Relaxed structures: R-3c CaCO3(10-14) on R-3c NaNO3(10-14)

1 cell of CaCO3(10-14) on 1 of NaNO3(10-14), with [1-210] along [1-210]; the film is strained by +0.6% and −2.1% in the plane and +1.7% along its normal. The learned potential PET-MAD placed the film on the substrate, for up to three pairs of terminations. DFT then relaxed up to 6 Å on each side of the interface, with the rest of the substrate held and the rest of the film rigid, and the same atoms of each slab alone.

The strained slab of R-3c CaCO3(10-14) alone (12 C, 12 Ca and 36 O atoms), relaxed in r2SCAN+rVV10:
60
Lattice="5.0344 0 0 0 7.8798 0 0 0 30.24" pbc="T T F"
O 1.014 0.314 6.808
O 4.072 4.258 6.807
O 3.879 0.704 7.276
O 1.207 4.644 7.277
C 0.105 0.929 7.448
C 4.981 4.87 7.45
Ca 2.538 2.677 7.514
Ca 2.55 6.615 7.515
O 0.455 1.864 8.286
O 4.631 5.802 8.29
O 3.136 3.186 9.711
O 1.95 7.129 9.711
C 2.541 0.048 10.531
Ca 0.026 2.072 10.526
C 2.547 3.988 10.53
Ca 0.029 6.013 10.529
O 3.823 0.101 10.566
O 1.265 4.041 10.564
O 1.843 0.785 11.322
O 3.245 4.726 11.318
O 4.379 2.303 12.737
O 0.711 6.238 12.742
Ca 2.545 1.045 13.59
O 1.289 3.013 13.588
C 5.032 3.012 13.589
Ca 2.546 4.98 13.587
C 0.056 6.953 13.588
O 3.799 6.951 13.585
O 4.378 3.722 14.44
O 0.706 7.67 14.435
O 3.228 1.41 15.808
O 1.861 5.355 15.803
Ca 0.029 0.152 16.654
O 1.282 2.123 16.651
C 2.573 2.126 16.654
Ca 0.028 4.097 16.656
C 2.515 6.064 16.655
O 3.806 6.065 16.654
O 3.224 2.842 17.501
O 1.861 6.774 17.507
O 4.365 0.407 18.925
O 0.727 4.344 18.929
C 0.025 1.142 19.718
O 1.306 1.094 19.685
Ca 2.548 3.062 19.724
O 3.787 5.033 19.687
C 0.033 5.082 19.72
Ca 2.545 7.004 19.723
O 4.466 1.938 20.537
O 0.626 5.88 20.537
O 2.116 3.268 21.971
O 2.985 7.211 21.966
Ca 0.03 2.444 22.729
Ca 0.032 6.386 22.733
C 2.623 0.261 22.803
C 2.477 4.202 22.806
O 1.361 0.478 22.967
O 3.74 4.417 22.972
O 1.58 4.83 23.447
O 3.519 0.884 23.451
